Relaxed structures: amorphous Ta60Sr40 oxide

A learned potential made each cell by melting and quenching, and DFT then relaxed it at 0 K.

A cell of the glass, with its volume free (O64Sr14Ta20), relaxed in r2SCAN+rVV10:
98
Lattice="11.4573 0 0 0 11.4573 0 0 0 11.4573" pbc="T T T"
O 1.98 6.181 0.146
Ta 3.982 9.442 0.126
O 5.61 10.301 0.091
O 0.877 3.507 0.242
O 10.787 5.971 0.303
O 0.615 0.398 0.414
O 8.986 0.473 0.627
Ta 7.6 5.231 0.601
O 6.398 1.251 0.652
Ta 2.132 2.127 0.729
O 3.771 2.96 0.91
O 4.317 7.895 1.036
Sr 3.903 5.432 1.247
O 0.391 9.073 1.212
O 2.96 10.362 1.498
O 8.811 4.151 1.614
O 7.691 9.973 1.641
O 8.428 6.723 1.774
O 6.27 5.335 1.913
Ta 1.098 10.627 1.912
O 1.837 1.286 2.389
Sr 6.083 2.711 2.483
Sr 0.525 6.94 2.45
Ta 8.788 11.257 2.521
Sr 6.294 7.992 2.587
O 10.69 11.155 2.589
O 8.018 1.357 3.058
Ta 8.635 5.385 3.324
O 3.231 4.393 3.407
O 4.93 1.128 3.841
O 1.152 10.156 3.801
O 10.323 5.695 3.992
O 4.956 9.414 4.026
O 2.286 6.877 4.137
O 7.795 3.99 4.245
O 10.558 8.414 4.184
O 8.928 10.597 4.37
Sr 2.71 2.166 4.521
O 7.992 6.844 4.47
O 5.141 6.385 4.695
Ta 10.87 10.483 4.701
Ta 3.488 5.591 4.826
Ta 4.776 11.056 4.865
O 10.963 0.858 4.992
Sr 8.619 1.625 5.354
Ta 9.732 7.32 5.49
Sr 2.246 8.843 5.505
O 3.068 11.373 5.472
O 4.13 3.921 5.846
O 6.323 11.052 5.99
Sr 6.429 4.437 6.234
Sr 6.24 8.216 6.186
O 8.746 8.564 6.486
O 11.357 9.974 6.457
O 11.378 7.356 6.572
O 9.341 5.715 6.654
O 2.807 5.83 6.78
O 4.227 9.42 6.844
O 2.015 2.782 6.918
O 6.774 2.025 7.007
O 9.89 2.901 7.029
Sr 0.26 1.207 7.178
Ta 3.09 4.095 7.605
O 8.695 11.387 7.576
Ta 6.676 0.372 7.76
O 5.998 6.391 7.866
Ta 9.51 4.398 7.963
O 2.034 8.762 8.001
Ta 0.176 8.307 8.214
O 6.839 9.607 8.155
Ta 8.649 9.632 8.349
O 2.079 11.44 8.328
O 4.829 0.178 8.432
Ta 3.558 10.142 8.421
O 4.838 3.948 8.532
O 7.736 4.236 8.46
O 9.749 8.073 8.801
O 2.099 4.598 9.188
Sr 3.152 6.901 9.201
O 11.354 9.963 9.318
Ta 6.222 5.358 9.384
O 0.612 6.895 9.378
O 11.316 1.3 9.522
O 10.581 4.392 9.518
O 4.417 8.923 9.65
O 7.097 0.74 9.655
Ta 1.031 11.397 9.973
O 8.45 9.956 10.224
Sr 5 2.118 10.279
O 2.437 9.979 10.43
O 4.864 5.857 10.499
O 7.636 6.349 10.468
O 2.645 1.242 10.606
Ta 0.658 5.294 10.665
O 6.758 3.927 10.957
Sr 10.076 2.435 11.257
Sr 9.666 8.141 11.359
Ta 7.296 11.29 11.356

A cell of the glass, with its volume free (O63Sr13Ta20), relaxed in r2SCAN+rVV10:
96
Lattice="11.3038 0 0 0 11.3038 0 0 0 11.3038" pbc="T T T"
Ta 4.788 0.465 0.317
O 7.1 8.539 0.32
O 9.538 10.009 0.256
O 3.397 5.241 0.583
O 1.101 9.496 0.624
O 6.866 0.013 0.945
O 9.14 1.621 0.95
O 5.317 2.141 1.042
Sr 3.385 8.272 1.019
Ta 7.444 2.148 1.355
Ta 7.874 9.77 1.374
O 4.172 10.52 1.543
O 0.396 0.685 1.574
Ta 11.011 10.279 1.582
O 1.743 3.28 1.874
Ta 2.157 5.104 2.002
O 10.349 8.139 1.981
Sr 5.635 4.979 2.153
O 7.808 3.681 2.347
O 0.111 5.21 2.308
O 1.726 7.053 2.353
O 5.124 7.384 2.472
Sr 10.706 2.794 2.555
O 9.209 10.786 2.617
O 7.487 8.8 2.986
Ta 11.219 6.953 3.128
Sr 2.377 0.018 3.18
O 6.997 1.298 3.199
O 3.396 4.982 3.33
O 0.099 10.12 3.579
Ta 6.146 7.786 3.913
O 4.109 1.327 4.2
O 0.955 1.695 4.345
O 6.837 6.109 4.285
O 9.934 6.053 4.329
Ta 9.838 11.099 4.396
O 9.559 1.648 4.479
Ta 5.87 1.579 4.617
Sr 2.725 3.226 4.711
Sr 8.346 4.179 4.706
O 0.627 7.286 4.899
O 5.755 9.544 4.916
O 5.949 3.383 4.975
O 2.817 9.871 5.053
O 10.881 3.854 5.269
O 4.635 7.323 5.277
O 8.487 10.246 5.311
Ta 11.208 2.005 5.916
O 10.948 0.034 6.021
Ta 11.041 5.789 5.995
Ta 4.107 8.993 5.988
O 1.665 5.266 6.123
O 6.32 0.687 6.234
Sr 0.757 9.231 6.439
Sr 5.273 5.3 6.517
Ta 7.048 10.128 6.612
O 7.501 8.175 6.722
O 9.13 5.213 6.817
O 3.63 3.488 6.93
O 1.295 2.529 7.08
O 10.438 7.277 7.127
O 2.878 8.182 7.229
O 9.831 2.244 7.3
O 5.217 9.779 7.396
Ta 2.103 4.229 7.733
Ta 8.505 6.95 7.809
O 0.095 4.776 7.938
O 2.565 11.279 8.026
Sr 4.629 1.367 8.157
O 7.795 10.583 8.188
O 7.756 3.314 8.345
O 3.259 5.841 8.289
O 6.778 6.109 8.306
Ta 9.719 3.81 8.405
O 5.24 3.996 9.004
O 1.057 9.01 8.968
Ta 2.619 7.717 9.122
O 8.746 8.058 9.215
O 8.887 5.361 9.496
Sr 6.14 8.84 9.536
O 2.586 3.835 9.62
Ta 1.921 10.711 9.616
Ta 7.084 4.515 9.684
Sr 9.191 0.71 9.793
O 0.312 0.299 9.871
O 10.35 2.993 9.908
O 5.548 0.021 9.992
O 4.314 7.106 10.046
O 3.327 9.287 10.05
Ta 4.093 5.169 10.054
O 1.577 6.717 10.265
Sr 10.707 7.832 10.602
O 3.022 0.722 10.756
O 7.364 3.103 10.941
Sr 1.139 2.325 10.981
O 5.848 5.316 11.004

A cell of the glass, with its volume free (O64Sr14Ta20), relaxed in r2SCAN+rVV10:
98
Lattice="11.3571 0 0 0 11.3571 0 0 0 11.3571" pbc="T T T"
O 1.646 3.295 0.045
Sr 4.086 2.935 0.249
Ta 3.739 10.683 0.29
O 11.023 1.474 0.432
O 4.595 9.053 0.428
O 0.415 6.042 0.486
O 10.019 10.438 0.482
Ta 10.038 6.589 0.601
O 8.281 1.468 0.77
O 5.969 4.471 0.963
O 8.871 5.247 0.98
Ta 5.093 6.083 0.956
O 4.855 0.552 1.302
Ta 1.056 2.307 1.513
Ta 9.683 0.675 1.663
Sr 6.752 9.249 1.762
O 10.038 7.721 2.142
O 2.901 10.519 2.09
O 1.719 7.988 2.172
O 2.736 1.897 2.275
Sr 7.756 3.743 2.414
O 0.259 3.66 2.54
O 5.946 7.131 2.503
O 3.887 5.583 2.634
Sr 1.481 5.735 2.693
O 8.906 10.527 2.71
O 11.304 1.152 2.899
Ta 4.13 0.613 3.191
O 9.009 1.852 3.182
Ta 2.077 9.239 3.37
O 0.27 9.853 3.519
O 4.982 2.283 3.737
Ta 9.732 8.952 3.661
O 5.556 10.83 3.694
O 3.76 8.114 3.927
Ta 4.878 6.558 3.964
O 8.029 8.348 3.951
Ta 10.551 2.776 4.12
O 6.359 4.975 4.051
O 9.643 4.378 4.205
O 2.966 11.159 4.477
Sr 7.697 0.316 4.569
O 10.51 7.681 4.952
O 0.765 2.606 5.143
Ta 5.529 3.575 5.117
O 1.441 6.046 5.245
Sr 0.713 0.081 5.44
O 7.188 2.634 5.352
O 4.188 5.219 5.352
Sr 8.38 6.213 5.385
O 1.751 8.813 5.376
O 9.527 10.172 5.366
O 5.859 7.205 5.597
O 9.741 1.826 5.732
Sr 4.493 9.502 5.766
Ta 0.638 7.403 6.138
O 4.303 2.678 6.353
Sr 2.202 4.007 6.363
O 6.083 4.452 6.884
Ta 8.382 2.398 6.998
O 8.729 4.34 6.99
O 10.718 6.155 7.141
O 8.186 0.344 7.152
Ta 5.079 6.329 7.211
O 11.263 9.482 7.23
Ta 9.402 10.222 7.304
O 4.59 11.077 7.511
O 4.193 7.888 7.62
O 6.675 2.175 7.893
O 1.511 7.546 7.982
O 1.657 11.234 8.063
Ta 5.046 3.284 8.159
Ta 10.281 4.614 8.177
O 3.923 4.941 8.168
O 8.506 8.922 8.189
O 0.654 3.888 8.311
O 6.458 6.587 8.379
O 9.523 2.639 8.584
Ta 1.288 9.292 8.697
Ta 3.473 0.24 8.828
O 3.509 2.168 8.815
O 9.957 11.038 9.032
Sr 0.372 1.66 9.528
Sr 5.702 8.71 9.527
O 2.974 9.662 9.612
O 9.936 5.359 9.801
O 5.765 3.341 9.894
Sr 1.774 5.546 9.925
Sr 7.195 1.058 10.021
O 0.116 9.022 10.037
O 4.934 11.334 10.15
Sr 7.439 5.228 10.184
Ta 9.386 9.621 10.321
O 7.602 10.055 10.644
O 9.17 7.76 10.73
O 2.436 0.515 10.799
O 6.254 7.024 11.192
O 3.655 5.588 11.261

A cell of the glass, with its volume free (O63Sr13Ta20), relaxed in r2SCAN+rVV10:
96
Lattice="11.2533 0 0 0 11.2533 0 0 0 11.2533" pbc="T T T"
Ta 4.95 1.445 0.034
O 5.954 5.095 0.11
O 1.418 2.538 0.202
Sr 0.491 5.964 0.243
Sr 1.671 11.059 0.249
O 3.877 3.245 0.322
Sr 7.863 3.653 0.286
O 7.029 7.753 0.316
O 10.352 3.98 0.737
O 7.949 10.546 1.342
Ta 10.746 2.307 1.351
O 3.421 1.096 1.703
O 2.268 4.973 1.688
O 10.177 9.075 1.718
Sr 5.807 9.236 1.74
O 6.021 1.798 1.812
Ta 2.52 3.196 1.821
O 3.825 7.776 1.822
O 8.888 2.207 2.006
Sr 4.772 5.486 2.1
O 10.719 0.375 2.32
O 9.433 6.346 2.448
O 2.089 9.867 2.406
Ta 9.183 10.549 2.643
O 0.901 2.53 2.69
O 0.925 7.239 2.661
O 7.065 4.249 2.856
Ta 2.542 8.218 3.041
Ta 10.363 7.735 3.098
Ta 4.677 1.198 3.217
O 3.858 3.221 3.183
Ta 7.468 2.519 3.322
O 5.408 10.805 3.481
O 8.827 9 3.87
O 8.319 0.496 4.048
Sr 1.129 0.217 4.087
O 3.579 6.187 4.135
O 5.759 8.079 4.079
O 5.925 2.106 4.415
O 11.227 9.371 4.515
Sr 8.358 5.488 4.621
O 3.393 0.913 4.699
O 8.54 2.991 4.814
O 3.103 8.651 4.852
O 10.345 7.005 4.998
O 10.906 1.823 5.22
Ta 4.566 7.351 5.262
Sr 4.063 4.124 5.441
Sr 6.656 10.058 5.49
O 6.026 5.92 5.7
Ta 9.04 1.254 5.822
Ta 9.976 8.834 5.847
O 1.749 3.741 5.995
O 9.211 10.548 6.159
O 8.212 7.957 6.264
Ta 3.552 0.803 6.58
Sr 0.861 6.067 6.711
O 1.674 0.865 6.846
O 7.539 1.457 6.807
Ta 0.558 2.582 6.767
O 4.496 2.287 6.928
O 3.493 6.144 6.904
O 5.444 8.159 6.899
O 10.524 4.039 7.043
O 4.647 10.673 7.03
O 8.206 5.344 7.248
Ta 6.913 6.904 7.26
O 11.125 8.494 7.324
O 10.171 1.383 7.49
Sr 6.352 3.153 8.164
O 5.774 5.723 8.449
Ta 9.455 4.673 8.601
O 2.067 7.308 8.634
O 1.185 2.749 8.683
O 3.932 4.005 8.706
Ta 3.632 5.976 8.808
O 7.267 7.869 8.894
Ta 0.936 8.844 9.033
O 10.827 5.749 9.094
Sr 4.811 9.54 9.139
O 10.982 10.547 9.225
Ta 9.825 0.837 9.309
O 9.162 2.92 9.34
O 2.393 9.869 9.518
O 8.306 11.184 9.503
O 3.547 1.438 9.843
Ta 2.597 3.163 9.864
O 8.149 5.454 9.899
O 4.574 7.2 9.982
O 2.317 5.129 10.061
O 6.317 2.145 10.311
Ta 6.496 6.497 10.313
O 0.162 8.256 10.573
Sr 8.933 9.079 10.672
O 10.505 1.173 11.082
O 5.065 10.842 11.214
